Relaxed surfaces of ScNb3O6 (P63/mcm)

Miller indices refer to the conventional cell with roughly a = 5.0 Å, c = 10.8 Å. A slab's termination, or an adsorbate's site, needn't be the most stable one. Unless it was free, the lattice is the bulk crystal's, which may come from another functional.

A (21-33) slab (42 Nb, 84 O and 14 Sc atoms), relaxed in r2SCAN with the first 54 atoms held:
140
Lattice="11.8939 0 0 -1.0693 13.3011 0 0 0 25.2725" pbc="T T F"
O 4.722 3.932 10.718
Sc 2.739 9.782 10.674
Nb 5.54 11.302 10.784
O 7.047 9.821 10.899
Nb -0.045 5.41 11.026
O 10.286 6.837 11.04
O 0.756 12.868 11.113
O 4.683 1.025 11.308
O 7.085 6.887 11.326
Nb 5.54 8.389 11.292
Sc 8.686 5.479 11.424
O 10.286 4.072 11.522
O 0.795 9.933 11.54
Nb -0.062 2.57 11.557
O 3.652 11.392 11.736
O 7.085 4.122 11.808
Nb 5.523 5.549 11.823
O 10.325 1.137 11.95
O 0.756 7.027 12.131
Nb 10.763 12.957 12.065
Sc 2.739 1.176 12.174
O 3.652 8.627 12.218
Nb 5.54 2.696 12.284
O 7.047 1.216 12.399
Nb 10.779 10.105 12.526
O 9.217 11.532 12.54
O 0.756 4.262 12.613
O 3.614 5.721 12.808
O 6.016 11.582 12.826
Nb 4.47 13.084 12.791
Sc 7.616 10.175 12.924
O 0.795 1.327 13.04
O 9.217 8.767 13.022
Nb 10.763 7.265 13.057
O 3.652 2.786 13.236
O 6.016 8.817 13.308
Nb 4.454 10.244 13.323
O 9.256 5.832 13.45
Nb 10.763 4.351 13.565
O -0.313 11.722 13.631
O 3.652 0.021 13.718
Sc 1.67 5.872 13.674
Nb 4.47 7.392 13.784
O 5.977 5.911 13.899
Nb 10.779 1.499 14.026
O 9.217 2.926 14.04
O -0.313 8.957 14.113
O 6.016 2.976 14.326
Nb 4.47 4.478 14.291
O 2.544 10.416 14.308
Sc 7.616 1.569 14.424
O 9.217 0.161 14.522
O -0.274 6.022 14.54
Nb 9.693 11.96 14.557
O 0.558 0.188 7.51
O 2.599 6.141 7.64
Nb 0.775 12.151 7.629
Nb 7.657 1.683 7.805
O 9.19 0.464 7.941
O 5.8 7.885 7.874
Sc 4.839 0.474 8.073
Nb 0.898 9.331 8.112
O -0.682 10.706 8.075
O 7.987 10.68 8.141
O 2.758 3.489 8.221
O 5.731 4.982 8.374
Nb 6.699 12.263 8.364
O 2.925 0.279 8.455
O -0.637 7.989 8.506
Nb 1.074 6.589 8.557
Sc 9.53 9.405 8.651
O 5.803 2.067 8.764
O -0.202 5.011 8.781
Nb 6.489 9.349 8.799
O 8.118 8.066 8.918
Sc 3.742 5.075 8.976
Nb 1.117 3.499 9.113
O 1.804 10.91 9.086
Nb 6.633 6.585 9.256
O 4.752 12.534 9.27
Nb 1.039 0.714 9.481
O 11.375 2.172 9.504
O 8.092 5.171 9.489
O 1.817 8.188 9.627
O 8.14 2.211 9.773
Nb 6.626 3.749 9.758
O 4.662 9.634 9.816
Sc 9.805 0.819 9.887
O 10.269 12.681 10.039
O 1.898 5.257 10.082
Nb -0.089 11.183 10.067
O 4.774 6.704 10.246
O 7.095 12.716 10.317
Nb 6.622 0.882 10.36
O 10.291 9.753 10.506
Nb -0.092 8.247 10.592
O 1.843 2.304 10.652
O 6.002 0.208 14.809
Nb 4.444 1.648 14.814
O 2.579 7.465 14.806
O 8.169 10.536 14.954
O 11.557 3.126 15.129
Nb 9.677 9.02 15.078
Sc 0.604 10.559 15.145
O 2.552 4.687 15.223
Nb 3.399 12.115 15.259
O 4.923 10.601 15.387
O 11.579 0.335 15.598
O 2.546 1.808 15.637
Nb 9.746 6.105 15.58
O 8.121 7.622 15.618
Sc 6.634 6.13 15.775
O 8.177 4.867 15.871
O 4.954 7.636 15.874
Nb 3.41 9.106 15.863
Nb 9.645 3.342 16.081
O 10.551 10.716 16.054
O 1.506 12.25 16.243
O 5.023 4.885 16.293
Nb 3.426 6.277 16.336
O 8.188 1.914 16.353
Nb 9.676 0.482 16.543
Sc 0.588 1.954 16.595
O 1.514 9.598 16.744
Nb 3.332 3.446 16.802
O 10.24 7.844 16.829
O 4.761 2.047 16.898
Nb 8.626 10.971 16.92
O 10.452 4.958 16.953
O 7.169 12.334 17.106
Sc 5.571 11.038 17.237
Nb 3.333 0.617 17.26
O 3.887 12.468 17.309
O 10.613 2.031 17.426
Nb 8.503 8.315 17.533
Nb 2.424 11.062 17.68
O 2.936 5.132 17.807
O 7.117 9.694 17.766
O 3.97 9.86 17.859
O 2.114 2.166 17.97

A (11-24) slab (36 Nb, 72 O and 12 Sc atoms), relaxed in r2SCAN:
120
Lattice="8.7357 0 0 0 14.7573 0 0 0 25.3498" pbc="T T F"
Nb 0 4.667 7.544
Nb 2.896 4.737 7.509
Nb 5.839 4.737 7.509
O 1.337 6.256 7.617
O 7.399 6.256 7.617
O 0 2.489 7.836
O 2.907 2.764 7.8
O 5.829 2.764 7.8
O 4.368 6.178 7.831
O 0 13.042 8.019
Sc 0 7.656 8.12
O 4.368 9.977 8.21
O 1.345 9.628 8.337
O 7.391 9.628 8.337
Sc 0 0.258 8.353
O 2.989 12.895 8.447
O 5.747 12.895 8.447
Nb 0 11.26 8.729
Nb 2.794 11.077 8.791
Nb 5.942 11.077 8.791
Nb 1.478 2.987 9.294
Nb 4.368 2.987 9.28
Nb 7.257 2.987 9.294
O 2.956 4.562 9.549
O 5.779 4.562 9.549
O 0 4.463 9.606
O 1.41 0.859 9.652
O 4.368 0.875 9.69
O 7.326 0.859 9.652
Sc 4.368 6.169 9.85
Sc 4.368 13.521 9.771
O 2.963 7.739 10.203
O 5.773 7.739 10.203
O 0 7.761 10.153
O 4.368 11.432 10.195
O 1.376 11.38 10.292
O 7.36 11.38 10.292
Nb 1.467 9.251 10.51
Nb 4.368 9.307 10.458
Nb 7.268 9.251 10.51
Nb 0 1.253 11.216
Nb 2.897 1.294 11.156
Nb 5.839 1.294 11.156
O 1.402 2.822 11.415
O 7.334 2.822 11.415
O 4.368 2.779 11.458
O 2.965 13.986 11.498
O 5.771 13.986 11.498
O 0 13.891 11.568
Sc 0 4.381 11.763
Sc 0 11.765 11.847
O 4.368 6.063 12.007
O 0 9.648 11.983
O 2.958 9.622 12.011
O 5.778 9.622 12.011
O 1.399 5.977 12.084
O 7.336 5.977 12.084
Nb 0 7.538 12.332
Nb 2.885 7.531 12.329
Nb 5.851 7.531 12.329
Nb 1.483 14.332 13.021
Nb 4.368 14.326 13.017
Nb 7.253 14.332 13.021
O 0 1.043 13.343
O 2.969 1.13 13.266
O 5.767 1.13 13.266
O 1.41 12.241 13.339
O 7.325 12.241 13.339
O 4.368 12.216 13.367
Sc 4.368 10.098 13.503
Sc 4.368 2.725 13.587
O 4.368 7.972 13.782
O 0 4.327 13.892
O 2.966 4.284 13.935
O 5.77 4.284 13.935
O 1.403 7.878 13.851
O 7.332 7.878 13.851
Nb 4.368 5.853 14.134
Nb 1.471 5.812 14.194
Nb 7.265 5.812 14.194
Nb 2.9 12.612 14.84
Nb 5.835 12.612 14.84
Nb 0 12.556 14.892
O 2.992 10.484 15.058
O 5.744 10.484 15.058
O 1.405 14.125 15.147
O 7.331 14.125 15.147
O 0 10.431 15.155
O 4.368 14.103 15.196
Sc 0 0.938 15.5
Sc 0 8.342 15.579
O 4.368 2.643 15.744
O 0 6.231 15.66
O 2.958 6.248 15.698
O 5.778 6.248 15.698
O 1.411 2.544 15.801
O 7.324 2.544 15.801
Nb 0 4.119 16.07
Nb 2.889 4.119 16.055
Nb 5.846 4.119 16.055
Nb 4.368 10.604 16.621
Nb 1.574 10.786 16.559
Nb 7.162 10.786 16.559
O 1.379 8.968 16.902
O 7.357 8.968 16.902
Sc 4.368 6.848 16.996
O 3.023 12.236 17.013
O 5.713 12.236 17.013
O 0 11.887 17.14
Sc 4.368 14.208 17.229
O 4.368 8.821 17.331
O 0 0.928 17.519
O 4.368 4.617 17.514
O 1.461 4.342 17.55
O 7.274 4.342 17.55
O 3.031 0.851 17.733
O 5.705 0.851 17.733
Nb 1.471 2.369 17.841
Nb 4.368 2.44 17.806
Nb 7.264 2.369 17.841

A (11-23) slab (30 Nb, 60 O and 10 Sc atoms), relaxed in r2SCAN with the first 40 atoms held:
100
Lattice="8.7357 0 0 4.3678 13.1629 0 0 0 24.9721" pbc="T T F"
Sc 8.736 1.509 10.728
O 4.368 12.604 11.257
O 7.332 12.552 11.331
O 10.139 12.552 11.331
Nb 1.479 4.203 11.577
Nb 4.368 4.18 11.61
Nb 7.257 4.203 11.577
O 2.965 5.764 11.625
O 5.771 5.764 11.625
O 8.736 5.712 11.7
Sc 4.368 7.365 11.76
O 8.736 9.019 11.82
O 5.771 8.967 11.895
O 11.7 8.967 11.895
Nb 7.257 10.528 11.943
Nb 10.214 10.528 11.943
Nb 4.368 10.55 11.91
O 1.403 2.179 12.189
O 7.332 2.179 12.189
O 4.368 2.126 12.264
Sc 4.368 0.059 12.792
O 8.736 11.155 13.32
O 5.771 11.103 13.395
O 11.7 11.103 13.395
Nb 2.889 2.754 13.641
Nb 5.847 2.754 13.641
Nb 8.736 2.731 13.673
O 7.332 4.315 13.689
O 10.139 4.315 13.689
O 4.368 4.262 13.764
Sc 8.736 5.916 13.824
O 4.368 7.57 13.884
O 7.332 7.517 13.958
O 10.139 7.517 13.958
Nb 5.847 9.078 14.006
Nb 8.736 9.101 13.974
Nb 11.625 9.078 14.006
O 2.965 0.729 14.252
O 5.771 0.729 14.252
O 8.736 0.677 14.327
O 3.024 8.588 7.388
O 5.712 8.588 7.388
Nb 4.368 7.027 7.521
Nb 7.282 7.122 7.509
Nb 10.189 7.122 7.509
O 8.736 8.595 7.659
O 5.752 11.804 7.729
O 11.719 11.804 7.729
O 8.736 12.004 7.701
Nb 2.894 0.233 7.838
Nb 5.842 0.233 7.838
Nb 8.736 0.172 7.822
Sc 4.368 10.047 7.779
O 4.368 4.994 8.107
O 7.279 5.207 8.068
O 10.193 5.207 8.068
Sc 4.368 2.94 8.815
O 1.408 0.883 9.206
O 4.368 0.926 9.241
O 7.327 0.883 9.206
Nb 8.736 5.622 9.509
Nb 2.882 5.655 9.512
Nb 5.854 5.655 9.512
O 4.368 7.155 9.602
O 7.329 7.224 9.557
O 10.142 7.224 9.557
Sc 8.736 8.855 9.673
O 7.326 10.44 9.826
O 10.146 10.44 9.826
O 4.368 10.455 9.775
Nb 8.736 12.029 9.836
Nb 5.86 11.976 9.87
Nb 11.611 11.976 9.87
O 2.949 3.607 10.124
O 5.787 3.607 10.124
O 8.736 3.563 10.193
Sc 4.368 11.797 15.034
O 4.368 9.71 15.376
O 7.316 9.704 15.416
O 10.156 9.704 15.416
Nb 1.556 1.256 15.65
Nb 7.179 1.256 15.65
Sc 4.368 4.696 15.75
Nb 4.368 1.037 15.776
O 3.011 2.731 15.863
O 5.725 2.731 15.863
O 8.736 6.23 15.899
O 8.736 2.451 16.024
O 3.024 6.119 15.978
O 5.712 6.119 15.978
Nb 7.244 7.642 16.125
Nb 10.227 7.642 16.125
Nb 4.368 7.705 16.136
O 5.743 12.668 16.243
O 11.728 12.668 16.243
Sc 8.736 10.463 16.629
O 8.736 12.597 16.732
O 2.9 8.224 17.34
O 5.835 8.224 17.34
O 8.736 8.546 17.306
